Relaxed structures from a DFT study of these cases:
- (ethylcyclopentadienyl)(pyrrolyl)ruthenium adsorbed on amorphous TiO2 with 4.1 OH per nm²
- the reaction Ru(EtCp)(NC4H4) → RuC11H13N(H)* (in which the surface's O-H bond parts, with what it took from the surface in brackets; Ru(EtCp)(NC4H4) = (ethylcyclopentadienyl)(pyrrolyl)ruthenium) on amorphous TiO2 with 4.1 OH per nm²
- the reaction O-H* + Ru(EtCp)(NC4H4) → O-Ru(EtCp)* + pyrrole (Ru(EtCp)(NC4H4) = (ethylcyclopentadienyl)(pyrrolyl)ruthenium) on amorphous TiO2 with 4.1 OH per nm²
- the reaction O-H* + Ru(EtCp)(NC4H4) → O-Ru(NC4H4)* + EtCpH (Ru(EtCp)(NC4H4) = (ethylcyclopentadienyl)(pyrrolyl)ruthenium) on amorphous TiO2 with 4.1 OH per nm²

They can include metastable forms and reference structures, such as a clean host or a free molecule. Learned potentials proposed many of the starting structures, and made any amorphous part.

A slab (C11H19NO75RuTi36), relaxed in r2SCAN+rVV10 with the first 47 atoms held:
143
Lattice="13 0 0 -6.5 11.2583 0 0 0 32.5" pbc="T T F"
O 7.145 3.862 6
O -3.152 5.491 6.403
O 4.19 3.112 6.476
O 3.922 0.177 6.751
Ti 8.773 4.061 6.781
O -2.293 8.465 6.923
O 9.6 2.466 7.042
Ti 5.65 3.967 7.07
Ti -2.344 6.75 7.476
Ti 3.905 1.723 7.724
O 5.365 5.664 7.66
Ti -2.189 10.043 7.885
O -0.652 6.258 7.987
Ti 9.406 1.253 8.396
O 8.118 4.448 8.43
O 4.618 8.38 8.356
O 4.009 11.092 8.418
O 5.609 2.754 8.466
O 7.615 0.843 8.588
O 2.293 1.978 8.579
O -0.467 9.516 8.633
O -3.709 9.711 8.83
Ti 5.281 6.845 9.042
O 4.681 0.531 9.054
O -3.212 6.684 9.059
O 7.301 7.459 9.077
O 1.489 4.777 9.332
O 6.505 10.214 9.358
Ti 4.756 9.804 9.48
Ti 6.247 1.338 9.596
Ti 8.244 5.801 9.605
Ti 0.102 5.889 9.558
Ti -5.104 9.102 9.731
O 9.808 2.031 9.946
O 3.756 6.204 9.909
Ti 1.299 1.832 10.098
Ti 0.307 9.35 10.187
O 2.165 9.78 10.227
O -0.526 1.768 10.281
O 6.402 5.481 10.282
O 0.693 7.411 10.531
Ti 2.87 4.807 10.566
O -1.097 5.112 10.661
O 4.293 3.589 10.766
O 5.373 8.192 10.752
O -0.17 11.157 10.923
O 1.778 0.325 10.963
O 6.775 2.572 11.084
Ti 10.985 1.425 11.195
O 8.902 5.034 11.152
O 1.81 3.08 11.34
O -1.378 8.976 11.285
O 4.4 10.724 11.273
Ti 5.804 4.26 11.448
O -4.413 8.756 11.429
Ti -2.453 4.955 11.836
Ti 2.677 10.109 11.947
O 8.791 0.709 12.146
O 1.967 5.51 12.103
O 10.69 3.062 12.15
Ti 1.504 7.296 12.292
Ti -2.85 8.579 12.307
O 4.682 5.593 12.376
Ti 5.068 7.506 12.358
O 3.135 8.13 12.366
O 0.955 9.329 12.418
O -2.475 6.766 12.514
Ti 2.17 0.095 12.729
Ti 7.45 1.787 12.66
Ti -0.731 10.337 12.696
O -2.701 10.573 12.76
O 6.795 7.007 12.985
O 11.909 1.198 13.086
Ti 1.878 3.403 13.208
O 6.308 3.903 13.334
O 6.286 0.694 13.495
O 5.45 9.003 13.45
O 2.198 1.658 13.584
O -5.592 10.373 13.608
O -2.209 4.767 13.805
O 0.441 6.896 13.794
Ti -1.464 3.015 13.874
O 0.261 3.665 13.937
Ti 5.415 10.821 13.909
H 0.302 5.948 13.952
O -3.799 8.212 14.029
Ti 7.315 8.398 13.981
O -1.08 9.117 14.008
O 3.484 10.518 14.025
O 8.352 2.563 14.127
O 3.229 4.063 14.244
Ti 4.77 4.959 14.206
Ti -3 6.455 14.399
O 4.412 6.707 14.689
H 7.11 0.356 14.993
Ti 7.458 4.131 15.037
O 8.454 5.607 14.951
O 10.784 2.433 15.385
O 1.415 8.903 15.371
Ti -0.35 8.178 15.471
O -1.829 6.952 15.585
Ti 2.712 10.062 15.633
O 7.829 0.333 15.657
O 5.852 4.62 15.706
O 6.754 8.197 15.691
O 5.785 11.127 15.663
Ti 9.057 1.874 15.794
Ti 5.06 7.607 16.143
H 6.296 10.432 16.106
H -0.83 4.932 16.248
O 8.183 3.208 16.535
O 3.973 8.993 16.476
N 0.591 6.509 16.584
C 0.102 5.21 16.708
O 9.832 0.368 16.835
H 10.805 0.351 16.848
O -0.834 9.283 16.83
H -0.427 10.151 16.923
C 1.807 6.543 17.262
H 2.395 7.444 17.288
C 1.02 4.414 17.434
H 5.489 5.676 17.411
H -3.026 5.333 17.593
O 5.124 6.554 17.611
H 0.908 3.365 17.655
H 8.473 6.255 17.676
C 2.102 5.263 17.79
H -2.65 7.823 17.978
H 2.99 5.007 18.345
C 9.342 5.932 18.251
Ru 0.237 6.079 18.674
C -2.901 7.136 18.79
H 8.984 5.283 19.054
C -1.647 6.797 19.532
H -3.551 7.698 19.473
H -0.541 8.737 19.49
C -0.585 7.715 19.834
H -1.874 4.638 20.069
C -1.296 5.547 20.127
C 0.396 7.043 20.618
C -0.035 5.691 20.785
H 1.316 7.467 20.99
H 0.494 4.918 21.321

A slab (C11H19NO75RuTi36), relaxed in r2SCAN+rVV10 with the first 47 atoms held:
143
Lattice="13 0 0 -6.5 11.2583 0 0 0 32.5" pbc="T T F"
O 7.145 3.862 6
O -3.152 5.491 6.403
O 4.19 3.112 6.476
O 3.922 0.177 6.751
Ti 8.773 4.061 6.781
O -2.293 8.465 6.923
O 9.6 2.466 7.042
Ti 5.65 3.967 7.07
Ti -2.344 6.75 7.476
Ti 3.905 1.723 7.724
O 5.365 5.664 7.66
Ti -2.189 10.043 7.885
O -0.652 6.258 7.987
Ti 9.406 1.253 8.396
O 8.118 4.448 8.43
O 4.618 8.38 8.356
O 4.009 11.092 8.418
O 5.609 2.754 8.466
O 7.615 0.843 8.588
O 2.293 1.978 8.579
O -0.467 9.516 8.633
O -3.709 9.711 8.83
Ti 5.281 6.845 9.042
O 4.681 0.531 9.054
O -3.212 6.684 9.059
O 7.301 7.459 9.077
O 1.489 4.777 9.332
O 6.505 10.214 9.358
Ti 4.756 9.804 9.48
Ti 6.247 1.338 9.596
Ti 8.244 5.801 9.605
Ti 0.102 5.889 9.558
Ti -5.104 9.102 9.731
O 9.808 2.031 9.946
O 3.756 6.204 9.909
Ti 1.299 1.832 10.098
Ti 0.307 9.35 10.187
O 2.165 9.78 10.227
O -0.526 1.768 10.281
O 6.402 5.481 10.282
O 0.693 7.411 10.531
Ti 2.87 4.807 10.566
O -1.097 5.112 10.661
O 4.293 3.589 10.766
O 5.373 8.192 10.752
O -0.17 11.157 10.923
O 1.778 0.325 10.963
O 6.772 2.57 11.084
Ti 10.987 1.425 11.195
O 8.897 5.029 11.152
O 1.809 3.081 11.34
O -1.393 8.98 11.261
O 4.393 10.726 11.273
Ti 5.805 4.26 11.447
O -4.401 8.771 11.432
Ti -2.458 4.951 11.831
Ti 2.669 10.119 11.947
O 8.779 0.715 12.148
O 1.961 5.515 12.096
O 10.695 3.056 12.151
Ti 1.501 7.298 12.3
Ti -2.834 8.584 12.321
O 4.679 5.592 12.374
Ti 5.062 7.509 12.358
O 3.127 8.133 12.369
O 0.94 9.334 12.403
O -2.472 6.764 12.51
Ti 2.156 0.082 12.728
Ti 7.445 1.801 12.671
Ti -0.739 10.355 12.672
O -2.702 10.601 12.746
O 6.78 6.997 13.01
O 11.926 1.198 13.087
Ti 1.877 3.389 13.205
O 6.318 3.902 13.329
O 5.44 9.005 13.446
O 6.282 0.695 13.498
O 2.175 1.647 13.587
O -5.595 10.359 13.628
O -2.215 4.759 13.793
O 0.466 6.887 13.829
Ti -1.457 3.014 13.876
O 0.267 3.676 13.949
H 0.155 5.969 13.875
O -1.153 9.08 13.932
Ti 5.416 10.822 13.916
O -3.815 8.193 14.044
Ti 7.299 8.386 14.01
O 3.486 10.54 14.021
O 8.35 2.568 14.138
O 3.234 4.043 14.237
Ti 4.769 4.957 14.201
Ti -2.987 6.452 14.399
O 4.378 6.691 14.691
H 7.097 0.378 15.006
Ti 7.463 4.14 15.046
O 8.482 5.604 15.002
O 1.359 8.995 15.218
O 10.781 2.415 15.373
Ti -0.366 8.221 15.421
O -1.763 6.912 15.547
H 1.21 5.147 15.639
Ti 2.686 10.075 15.612
O 7.811 0.357 15.676
O 5.854 4.63 15.701
O 6.696 8.194 15.708
O 5.77 11.107 15.679
Ti 9.053 1.877 15.807
H 6.277 10.402 16.112
Ti 4.999 7.592 16.16
O 8.181 3.219 16.544
O 3.888 8.961 16.468
C 1.322 5.655 16.581
H 10.798 0.337 16.839
O 9.825 0.366 16.833
H -2.432 4.592 16.837
N 0.721 6.886 16.815
O -0.875 9.319 16.772
H -0.512 10.203 16.892
H 5.483 5.688 17.472
O 5.081 6.555 17.634
C 2.1 5.274 17.702
H -2.774 7.35 17.743
H -0.834 2.676 17.828
H 2.694 4.378 17.784
C -1.988 4.589 17.82
H 8.264 5.793 17.886
C 1.096 7.276 18.097
Ru -0.035 5.436 18.246
C -1.146 3.569 18.348
H 0.765 8.224 18.49
H 7.887 7.363 18.595
C 1.956 6.306 18.668
C 8.507 6.473 18.706
C -3.006 6.835 18.677
C -2.142 5.621 18.805
H -2.767 7.53 19.487
H 8.236 5.978 19.641
H 2.427 6.36 19.635
C -0.751 3.968 19.663
C -1.379 5.222 19.945
H -0.104 3.417 20.327
H -1.279 5.79 20.858

A slab (C11H19NO75RuTi36), relaxed in r2SCAN+rVV10 with the first 47 atoms held:
143
Lattice="13 0 0 -6.5 11.2583 0 0 0 32.5" pbc="T T F"
O 7.145 3.862 6
O -3.152 5.491 6.403
O 4.19 3.112 6.476
O 3.922 0.177 6.751
Ti 8.773 4.061 6.781
O -2.293 8.465 6.923
O 9.6 2.466 7.042
Ti 5.65 3.967 7.07
Ti -2.344 6.75 7.476
Ti 3.905 1.723 7.724
O 5.365 5.664 7.66
Ti -2.189 10.043 7.885
O -0.652 6.258 7.987
Ti 9.406 1.253 8.396
O 8.118 4.448 8.43
O 4.618 8.38 8.356
O 4.009 11.092 8.418
O 5.609 2.754 8.466
O 7.615 0.843 8.588
O 2.293 1.978 8.579
O -0.467 9.516 8.633
O -3.709 9.711 8.83
Ti 5.281 6.845 9.042
O 4.681 0.531 9.054
O -3.212 6.684 9.059
O 7.301 7.459 9.077
O 1.489 4.777 9.332
O 6.505 10.214 9.358
Ti 4.756 9.804 9.48
Ti 6.247 1.338 9.596
Ti 8.244 5.801 9.605
Ti 0.102 5.889 9.558
Ti -5.104 9.102 9.731
O 9.808 2.031 9.946
O 3.756 6.204 9.909
Ti 1.299 1.832 10.098
Ti 0.307 9.35 10.187
O 2.165 9.78 10.227
O -0.526 1.768 10.281
O 6.402 5.481 10.282
O 0.693 7.411 10.531
Ti 2.87 4.807 10.566
O -1.097 5.112 10.661
O 4.293 3.589 10.766
O 5.373 8.192 10.752
O -0.17 11.157 10.923
O 1.778 0.325 10.963
O 6.777 2.569 11.074
Ti 10.991 1.431 11.208
O 8.893 5.05 11.159
O -1.38 8.987 11.288
O 4.387 10.723 11.28
O 1.812 3.072 11.35
Ti 5.81 4.259 11.446
O -4.385 8.747 11.426
Ti -2.458 4.954 11.832
Ti 2.669 10.137 11.967
O 10.675 3.071 12.14
O 1.961 5.51 12.105
O 8.761 0.728 12.153
Ti 1.512 7.292 12.294
Ti -2.839 8.578 12.331
O 4.69 5.568 12.392
Ti 5.081 7.489 12.359
O 3.123 8.112 12.351
O 0.93 9.354 12.438
O -2.442 6.772 12.529
Ti -0.74 10.423 12.622
Ti 2.144 0.082 12.718
Ti 7.455 1.854 12.685
O -2.699 10.612 12.74
O 6.823 6.96 12.948
O 11.898 1.231 13.072
Ti 1.87 3.383 13.218
O 6.364 3.878 13.319
O 6.262 0.747 13.474
O 5.436 8.892 13.534
O 2.122 1.629 13.614
O -5.588 10.308 13.563
O -2.216 4.756 13.78
Ti -1.445 2.989 13.869
O 0.493 6.897 13.861
Ti 5.408 10.795 13.914
O 0.267 3.688 13.962
H 0.237 5.965 13.963
Ti 7.309 8.334 13.982
O -1.164 9.181 13.997
O 3.428 10.444 13.985
O 8.4 2.584 14.145
O -3.766 8.189 14.071
O 3.265 3.983 14.232
Ti 4.791 4.913 14.212
Ti -2.921 6.425 14.426
O 4.377 6.621 14.728
H 7.122 0.363 15
O 8.533 5.607 15.033
Ti 7.516 4.134 15.064
Ti -0.365 8.27 15.311
O 10.803 2.465 15.4
O 1.388 8.853 15.425
H -3.456 10.057 15.394
O -1.631 6.846 15.548
O 5.736 11.103 15.535
O 7.867 0.336 15.628
Ti 2.714 10.038 15.623
O 5.89 4.579 15.706
O 6.801 8.049 15.684
Ti 9.1 1.864 15.804
H -5.772 11.207 15.936
Ti 5.059 7.601 16.115
C -3.566 10.901 16.06
N 1.691 0.221 16.315
O 3.966 8.978 16.449
O 8.213 3.194 16.558
H 4.969 0.212 16.73
H 10.873 0.279 16.698
C 3.91 0.417 16.733
O 9.899 0.338 16.782
O -0.873 9.107 16.864
C 1.854 1.325 17.142
H 8.502 7.505 17.142
H -1.781 9.042 17.182
C 3.232 1.468 17.41
H 1.011 1.948 17.394
H 5.503 5.704 17.42
O 5.132 6.582 17.609
H -2.864 7.323 17.778
H 3.676 2.243 18.012
C -3.914 7.433 18.063
H 8.768 5.297 18.231
Ru -4.035 10.764 18.166
H 6.698 9.022 18.723
C 8.635 6.193 18.84
C -4.099 8.681 18.863
H 7.578 6.27 19.102
C -5.349 9.323 19.135
H -2.036 9.195 19.569
C -3.094 9.416 19.574
H 9.208 6.072 19.762
C -5.125 10.424 20.013
C -3.722 10.489 20.281
H -5.878 11.097 20.393
H -3.226 11.214 20.907

A slab (C11H19NO75RuTi36), relaxed in r2SCAN+rVV10 with the first 47 atoms held:
143
Lattice="13 0 0 -6.5 11.2583 0 0 0 32.5" pbc="T T F"
O 7.145 3.862 6
O -3.152 5.491 6.403
O 4.19 3.112 6.476
O 3.922 0.177 6.751
Ti 8.773 4.061 6.781
O -2.293 8.465 6.923
O 9.6 2.466 7.042
Ti 5.65 3.967 7.07
Ti -2.344 6.75 7.476
Ti 3.905 1.723 7.724
O 5.365 5.664 7.66
Ti -2.189 10.043 7.885
O -0.652 6.258 7.987
Ti 9.406 1.253 8.396
O 8.118 4.448 8.43
O 4.618 8.38 8.356
O 4.009 11.092 8.418
O 5.609 2.754 8.466
O 7.615 0.843 8.588
O 2.293 1.978 8.579
O -0.467 9.516 8.633
O -3.709 9.711 8.83
Ti 5.281 6.845 9.042
O 4.681 0.531 9.054
O -3.212 6.684 9.059
O 7.301 7.459 9.077
O 1.489 4.777 9.332
O 6.505 10.214 9.358
Ti 4.756 9.804 9.48
Ti 6.247 1.338 9.596
Ti 8.244 5.801 9.605
Ti 0.102 5.889 9.558
Ti -5.104 9.102 9.731
O 9.808 2.031 9.946
O 3.756 6.204 9.909
Ti 1.299 1.832 10.098
Ti 0.307 9.35 10.187
O 2.165 9.78 10.227
O -0.526 1.768 10.281
O 6.402 5.481 10.282
O 0.693 7.411 10.531
Ti 2.87 4.807 10.566
O -1.097 5.112 10.661
O 4.293 3.589 10.766
O 5.373 8.192 10.752
O -0.17 11.157 10.923
O 1.778 0.325 10.963
O 6.777 2.57 11.072
Ti 10.992 1.432 11.209
O 8.896 5.05 11.159
O -1.38 8.986 11.287
O 4.387 10.726 11.276
O 1.811 3.071 11.352
Ti 5.809 4.26 11.445
O -4.388 8.746 11.425
Ti -2.455 4.955 11.835
Ti 2.671 10.136 11.966
O 10.674 3.07 12.146
O 1.962 5.513 12.102
O 8.758 0.726 12.153
Ti 1.51 7.292 12.294
Ti -2.842 8.576 12.328
O 4.689 5.571 12.384
Ti 5.08 7.493 12.363
O 3.122 8.115 12.353
O 0.928 9.355 12.436
O -2.442 6.773 12.528
Ti -0.74 10.421 12.621
Ti 2.143 0.081 12.719
Ti 7.452 1.851 12.682
O -2.701 10.609 12.739
O 6.819 6.958 12.955
O 11.904 1.231 13.075
Ti 1.872 3.376 13.222
O 6.357 3.878 13.32
O 6.255 0.747 13.472
O 5.445 8.899 13.535
O 2.125 1.624 13.621
O -5.577 10.306 13.579
O -2.198 4.764 13.783
O 0.473 6.885 13.849
Ti -1.445 2.988 13.873
H 0.221 5.951 13.946
Ti 5.42 10.8 13.925
O 0.269 3.684 13.963
Ti 7.31 8.328 13.993
O -1.165 9.187 14.003
O 3.438 10.452 13.98
O 8.394 2.586 14.138
O -3.766 8.191 14.066
O 3.266 3.984 14.228
Ti 4.789 4.919 14.206
Ti -2.92 6.429 14.429
O 4.37 6.632 14.706
H 7.114 0.353 14.988
O 8.537 5.602 15.024
Ti 7.51 4.137 15.063
Ti -0.353 8.268 15.304
H -3.367 10.154 15.265
O 10.79 2.464 15.398
O 1.41 8.832 15.377
O 5.747 11.1 15.549
O 7.86 0.326 15.615
O -1.652 6.871 15.568
Ti 2.712 10.034 15.607
O 5.887 4.604 15.7
O 6.799 8.036 15.694
Ti 9.087 1.86 15.798
C -3.519 10.901 16.031
H -5.742 11.09 15.973
Ti 5.051 7.597 16.106
N 1.708 0.078 16.392
O 3.963 8.975 16.435
O 8.187 3.182 16.552
H 4.99 0.268 16.731
H 10.863 0.284 16.692
O 9.888 0.337 16.777
C 3.918 0.386 16.784
O -0.789 9.13 16.858
H -1.709 9.168 17.153
C 1.815 1.056 17.373
H 5.475 5.706 17.437
C 3.188 1.267 17.629
O 5.111 6.589 17.612
H 0.936 1.57 17.727
H -3.037 7.625 17.97
Ru -3.901 10.429 18.114
H 7.343 8.11 18.198
H 3.597 1.981 18.324
H 5.783 10.471 18.261
C -3.488 8.346 18.638
C -4.883 8.595 18.774
H 5.242 8.981 19.027
C 5.492 10.026 19.216
C -2.796 9.224 19.53
H -1.725 9.29 19.647
H 4.585 10.523 19.558
C -5.077 9.616 19.761
C -3.777 10 20.223
C 6.612 10.152 20.241
H -6.251 11.196 20.538
H -3.573 10.758 20.965
H 6.335 9.611 21.154

A slab (C11H19NO75RuTi36), relaxed in r2SCAN+rVV10 with the first 47 atoms held:
143
Lattice="13 0 0 -6.5 11.2583 0 0 0 32.5" pbc="T T F"
O 7.145 3.862 6
O -3.152 5.491 6.403
O 4.19 3.112 6.476
O 3.922 0.177 6.751
Ti 8.773 4.061 6.781
O -2.293 8.465 6.923
O 9.6 2.466 7.042
Ti 5.65 3.967 7.07
Ti -2.344 6.75 7.476
Ti 3.905 1.723 7.724
O 5.365 5.664 7.66
Ti -2.189 10.043 7.885
O -0.652 6.258 7.987
Ti 9.406 1.253 8.396
O 8.118 4.448 8.43
O 4.618 8.38 8.356
O 4.009 11.092 8.418
O 5.609 2.754 8.466
O 7.615 0.843 8.588
O 2.293 1.978 8.579
O -0.467 9.516 8.633
O -3.709 9.711 8.83
Ti 5.281 6.845 9.042
O 4.681 0.531 9.054
O -3.212 6.684 9.059
O 7.301 7.459 9.077
O 1.489 4.777 9.332
O 6.505 10.214 9.358
Ti 4.756 9.804 9.48
Ti 6.247 1.338 9.596
Ti 8.244 5.801 9.605
Ti 0.102 5.889 9.558
Ti -5.104 9.102 9.731
O 9.808 2.031 9.946
O 3.756 6.204 9.909
Ti 1.299 1.832 10.098
Ti 0.307 9.35 10.187
O 2.165 9.78 10.227
O -0.526 1.768 10.281
O 6.402 5.481 10.282
O 0.693 7.411 10.531
Ti 2.87 4.807 10.566
O -1.097 5.112 10.661
O 4.293 3.589 10.766
O 5.373 8.192 10.752
O -0.17 11.157 10.923
O 1.778 0.325 10.963
O 6.785 2.579 11.061
Ti 10.997 1.425 11.191
O 8.883 5.049 11.162
O 1.792 3.138 11.284
O -1.34 8.945 11.326
O 4.402 10.709 11.305
Ti 5.808 4.256 11.439
O -4.415 8.642 11.392
Ti -2.469 4.959 11.824
Ti 2.649 10.142 11.954
O 10.691 3.071 12.115
O 1.936 5.512 12.115
O 8.759 0.717 12.151
Ti 1.488 7.318 12.294
Ti 5.046 7.477 12.342
O 3.108 8.106 12.341
Ti -2.879 8.559 12.278
O 4.667 5.57 12.369
O 0.934 9.334 12.44
O -2.417 6.765 12.534
O -2.702 10.56 12.643
Ti 7.442 1.85 12.669
Ti -0.773 10.41 12.653
Ti 2.146 0.109 12.824
O 6.789 6.954 12.945
O 11.874 1.217 13.076
Ti 1.78 3.54 13.133
O 6.347 3.886 13.308
O 6.23 0.777 13.443
O 1.923 1.769 13.406
O -5.703 10.298 13.417
O 5.387 8.887 13.53
O -2.337 4.73 13.779
Ti 5.393 10.787 13.828
Ti -1.496 3.02 13.856
O 0.174 3.809 13.923
H 0.156 5.946 13.929
O 0.454 6.871 13.862
Ti 7.282 8.334 13.948
O -3.791 8.203 14.004
O 3.478 10.491 14.001
O 8.381 2.583 14.132
O 3.253 3.97 14.142
Ti 4.767 4.914 14.192
O -1.067 9.351 14.176
Ti -2.985 6.435 14.404
O 4.36 6.622 14.716
H 3.996 1.853 14.812
H 7.081 0.319 15.019
O 8.463 5.62 15.028
Ti 7.481 4.129 15.058
N 2.846 0.074 15.162
Ti -0.289 8.196 15.308
O 1.474 8.808 15.316
O 10.778 2.447 15.387
C 3.813 1.021 15.472
O -1.684 6.853 15.493
O 5.83 11.127 15.542
O 7.857 0.304 15.607
Ti 2.722 10.025 15.62
O 5.839 4.538 15.692
O 6.796 8.037 15.653
H 0.224 0.13 15.847
Ti 9.065 1.854 15.789
H 1.723 4.397 15.985
Ti 5.061 7.591 16.11
H -4.279 9.54 16.191
C -3.633 10.404 16.198
O 4.007 9.007 16.431
H -0.209 2.448 16.534
O 8.171 3.17 16.545
C 4.478 0.678 16.675
O 9.868 0.341 16.791
H 10.84 0.307 16.784
C 1.97 4.403 17.046
Ru 2.357 1.062 17.088
H 5.284 1.227 17.139
H 3.05 4.567 17.117
O -0.535 8.638 17.069
C -2.632 10.742 17.144
C 0.515 2.247 17.308
H 1.543 6.512 17.305
H 5.448 5.664 17.411
H -1.198 8.114 17.53
C 1.63 3.076 17.639
H 0.149 5.454 17.595
O 5.067 6.542 17.576
C 1.229 5.554 17.728
H -2.38 10.197 18.037
H 12.75 0.338 18.225
C 0.483 1.13 18.204
C 2.298 2.449 18.739
H 1.438 5.586 18.799
C 1.591 1.258 19.093
H 3.193 2.82 19.217
H 1.853 0.573 19.885

A slab (C11H19NO75RuTi36), relaxed in r2SCAN+rVV10 with the first 47 atoms held:
143
Lattice="13 0 0 -6.5 11.2583 0 0 0 32.5" pbc="T T F"
O 7.145 3.862 6
O -3.152 5.491 6.403
O 4.19 3.112 6.476
O 3.922 0.177 6.751
Ti 8.773 4.061 6.781
O -2.293 8.465 6.923
O 9.6 2.466 7.042
Ti 5.65 3.967 7.07
Ti -2.344 6.75 7.476
Ti 3.905 1.723 7.724
O 5.365 5.664 7.66
Ti -2.189 10.043 7.885
O -0.652 6.258 7.987
Ti 9.406 1.253 8.396
O 8.118 4.448 8.43
O 4.618 8.38 8.356
O 4.009 11.092 8.418
O 5.609 2.754 8.466
O 7.615 0.843 8.588
O 2.293 1.978 8.579
O -0.467 9.516 8.633
O -3.709 9.711 8.83
Ti 5.281 6.845 9.042
O 4.681 0.531 9.054
O -3.212 6.684 9.059
O 7.301 7.459 9.077
O 1.489 4.777 9.332
O 6.505 10.214 9.358
Ti 4.756 9.804 9.48
Ti 6.247 1.338 9.596
Ti 8.244 5.801 9.605
Ti 0.102 5.889 9.558
Ti -5.104 9.102 9.731
O 9.808 2.031 9.946
O 3.756 6.204 9.909
Ti 1.299 1.832 10.098
Ti 0.307 9.35 10.187
O 2.165 9.78 10.227
O -0.526 1.768 10.281
O 6.402 5.481 10.282
O 0.693 7.411 10.531
Ti 2.87 4.807 10.566
O -1.097 5.112 10.661
O 4.293 3.589 10.766
O 5.373 8.192 10.752
O -0.17 11.157 10.923
O 1.778 0.325 10.963
O 6.772 2.57 11.086
Ti 10.987 1.424 11.195
O 8.896 5.028 11.152
O 1.809 3.081 11.34
O -1.393 8.981 11.26
O 4.393 10.725 11.273
Ti 5.804 4.261 11.448
O -4.401 8.772 11.433
Ti -2.458 4.95 11.831
Ti 2.67 10.116 11.947
O 8.781 0.714 12.147
O 1.96 5.515 12.096
O 10.695 3.056 12.15
Ti 1.501 7.298 12.3
Ti -2.833 8.583 12.322
O 4.678 5.592 12.374
Ti 5.063 7.509 12.358
O 3.126 8.133 12.369
O 0.94 9.334 12.402
O -2.474 6.763 12.509
Ti 2.156 0.082 12.728
Ti 7.446 1.798 12.669
Ti -0.738 10.354 12.672
O -2.702 10.601 12.745
O 6.779 6.997 13.009
O 11.926 1.197 13.086
Ti 1.877 3.388 13.205
O 6.316 3.906 13.33
O 5.44 9.005 13.447
O 6.283 0.694 13.499
O 2.174 1.646 13.587
O -5.595 10.359 13.629
O -2.217 4.758 13.792
O 0.466 6.887 13.828
Ti -1.457 3.013 13.876
O 0.267 3.676 13.949
H 0.154 5.968 13.874
O -1.155 9.078 13.931
Ti 5.416 10.822 13.916
O -3.815 8.192 14.044
Ti 7.299 8.387 14.011
O 3.486 10.54 14.022
O 8.347 2.568 14.137
O 3.234 4.043 14.236
Ti 4.769 4.958 14.201
Ti -2.988 6.45 14.399
O 4.378 6.692 14.691
H 7.096 0.378 15.006
Ti 7.461 4.14 15.046
O 8.481 5.604 15.003
O 1.356 8.995 15.217
O 10.78 2.414 15.372
Ti -0.367 8.222 15.421
O -1.763 6.909 15.545
H 1.209 5.15 15.637
Ti 2.685 10.075 15.612
O 7.81 0.357 15.676
O 5.853 4.63 15.703
O 6.696 8.195 15.708
O 5.77 11.107 15.68
Ti 9.052 1.877 15.806
H 6.279 10.404 16.112
Ti 4.998 7.593 16.159
O 8.18 3.218 16.544
O 3.886 8.961 16.468
C 1.321 5.658 16.578
H 10.797 0.338 16.838
O 9.824 0.366 16.833
H -2.426 4.577 16.838
N 0.72 6.888 16.814
O -0.879 9.319 16.771
H -0.519 10.204 16.89
H 5.482 5.688 17.468
O 5.081 6.556 17.633
C 2.102 5.278 17.697
H -2.814 7.314 17.703
H -0.824 2.673 17.85
H 2.697 4.383 17.778
C -1.983 4.584 17.82
H 8.243 5.736 17.954
C 1.099 7.28 18.095
Ru -0.033 5.442 18.246
C -1.139 3.572 18.36
H 0.771 8.228 18.488
H 7.868 7.334 18.601
C 1.96 6.31 18.663
C 8.498 6.454 18.737
C -3.019 6.826 18.658
C -2.144 5.622 18.796
H -2.764 7.547 19.44
H 2.435 6.366 19.628
C -0.752 3.983 19.673
H 8.254 6 19.699
C -1.385 5.235 19.942
H -0.108 3.437 20.346
H -1.293 5.809 20.852
